Relaxed crystal structures

LaHf2NbN4 (R-3m), relaxed in r2SCAN:
{"group": "R-3m", "cell": {"a": 3.236, "c": 33.521}, "sites": [["Nb", "3a", 0, 0, 0], ["Hf", "6c", 0, 0, 0.2564], ["La", "3b", 0, 0, 0.5], ["N", "6c", 0, 0, 0.1106], ["N", "6c", 0, 0, 0.3718]]}

AcHf2NbN4 (R-3m), relaxed in r2SCAN:
{"group": "R-3m", "cell": {"a": 3.268, "c": 34.021}, "sites": [["Nb", "3a", 0, 0, 0], ["Hf", "6c", 0, 0, 0.2582], ["Ac", "3b", 0, 0, 0.5], ["N", "6c", 0, 0, 0.1082], ["N", "6c", 0, 0, 0.371]]}

SrHf2Ta2N5 (R-3m), relaxed in r2SCAN:
{"group": "R-3m", "cell": {"a": 3.23, "c": 40.298}, "sites": [["Sr", "3a", 0, 0, 0], ["Hf", "6c", 0, 0, 0.4066], ["Ta", "6c", 0, 0, 0.1955], ["N", "6c", 0, 0, 0.2881], ["N", "6c", 0, 0, 0.1065], ["N", "3b", 0, 0, 0.5]]}

AcPaHf2N4 (R-3m), relaxed in r2SCAN:
{"group": "R-3m", "cell": {"a": 3.315, "c": 35.682}, "sites": [["Pa", "3a", 0, 0, 0], ["Hf", "6c", 0, 0, 0.2528], ["Ac", "3b", 0, 0, 0.5], ["N", "6c", 0, 0, 0.1124], ["N", "6c", 0, 0, 0.3788]]}

Hf3SbN2 (P63/mmc), relaxed in r2SCAN:
{"group": "P6_3/mmc", "cell": {"a": 3.247, "c": 19.538}, "sites": [["Hf", "2a", 0, 0, 0], ["Hf", "4f", "1/3", "2/3", 0.1321], ["Sb", "2b", 0, 0, 0.25], ["N", "4f", "1/3", "2/3", 0.5643]]}

LaHf2NbN4 (R-3m), relaxed in PBEsol:
{"group": "R-3m", "cell": {"a": 3.217, "c": 33.129}, "sites": [["Nb", "3a", 0, 0, 0], ["Hf", "6c", 0, 0, 0.2564], ["La", "3b", 0, 0, 0.5], ["N", "6c", 0, 0, 0.1115], ["N", "6c", 0, 0, 0.3715]]}

LaHf2NbN4 (P21/m), relaxed in r2SCAN:
{"group": "P2_1/m", "cell": {"a": 5.598, "b": 3.232, "c": 11.385, "beta": 98.79}, "sites": [["La", "2e", 0.2511, 0.25, 0.0005], ["Hf", "2e", -0.0012, 0.25, 0.2661], ["Hf", "2e", 0.5001, 0.25, 0.7304], ["Nb", "2e", 0.7869, 0.25, 0.5001], ["N", "2e", 0.1341, 0.25, 0.623], ["N", "2e", 0.373, 0.25, 0.3878], ["N", "2e", 0.6335, 0.25, 0.1679], ["N", "2e", 0.8612, 0.25, 0.832]]}

La2Hf3Nb2N7 (Pm), relaxed in r2SCAN:
{"group": "Pm", "cell": {"a": 5.622, "b": 3.245, "c": 19.745, "beta": 95.1}, "sites": [["La", "1a", 0, 0, 0], ["La", "1b", 0.4984, 0.5, -0.0004], ["La", "1a", 0.8647, 0, 0.5696], ["La", "1b", 0.3633, 0.5, 0.5692], ["Hf", "1a", 0.7128, 0, 0.1518], ["Hf", "1b", 0.2137, 0.5, 0.1537], ["Hf", "1a", 0.1495, 0, 0.4151], ["Hf", "1b", 0.6503, 0.5, 0.4167], ["Hf", "1a", 0.2845, 0, 0.8479], ["Hf", "1b", 0.7846, 0.5, 0.848], ["Nb", "1a", 0.4657, 0, 0.2851], ["Nb", "1b", 0.8965, 0.5, 0.2845], ["Nb", "1a", 0.5777, 0, 0.7145], ["Nb", "1b", 0.0769, 0.5, 0.7144], ["N", "1a", 0.3602, 0, 0.0954], ["N", "1b", 0.8654, 0.5, 0.0955], ["N", "1a", 0.0699, 0, 0.221], ["N", "1b", 0.5653, 0.5, 0.215], ["N", "1a", 0.7984, 0, 0.3544], ["N", "1b", 0.292, 0.5, 0.3486], ["N", "1a", 0.4979, 0, 0.4744], ["N", "1b", 1.0028, 0.5, 0.4746], ["N", "1a", 0.2264, 0, 0.6598], ["N", "1b", 0.7258, 0.5, 0.6595], ["N", "1a", 0.9307, 0, 0.7807], ["N", "1b", 0.4307, 0.5, 0.7807], ["N", "1a", 0.6359, 0, 0.9043], ["N", "1b", 0.1358, 0.5, 0.9043]]}
